Relaxed structures from a DFT study of gaseous InMe(OH2); name: aqua(methyl)indium

They can include metastable forms and fragments. An ion may have rearranged or come apart. Learned potentials proposed many of the starting structures.

The neutral form of InMe(OH2) (1 C, 5 H, 1 In and 1 O atoms, singlet), relaxed in ωB97X-D3(BJ):
8
pbc="F F F"
In 0.331 0.526 1.816
C -1.173 0.425 0.149
H -2.143 0.842 0.438
H -1.348 -0.611 -0.169
H -0.831 0.993 -0.727
O 1.613 -0.806 -0.146
H 1.035 -0.659 -0.902
H 2.517 -0.71 -0.458

The cation of InMe(OH2) (1 C, 5 H, 1 In and 1 O atoms, charge +1, doublet), relaxed in ωB97X-D3(BJ):
8
pbc="F F F"
In 0.505 0.299 1.396
C -1.411 0.558 0.264
H -2.108 1.032 0.95
H -1.703 -0.453 -0.017
H -1.145 1.188 -0.584
O 1.749 -0.714 -0.39
H 1.443 -0.912 -1.284
H 2.67 -0.999 -0.335

The anion of InMe(OH2) (1 C, 5 H, 1 In and 1 O atoms, charge -1, doublet), relaxed in ωB97X-D3(BJ):
8
pbc="F F F"
In 0.016 -0.008 -0.099
C -1.134 -0.072 1.858
H -2.037 -0.689 1.787
H -1.452 0.951 2.102
H -0.522 -0.438 2.69
O 1.935 0.094 -3.128
H 2.216 0.134 -2.202
H 0.978 0.028 -3.009
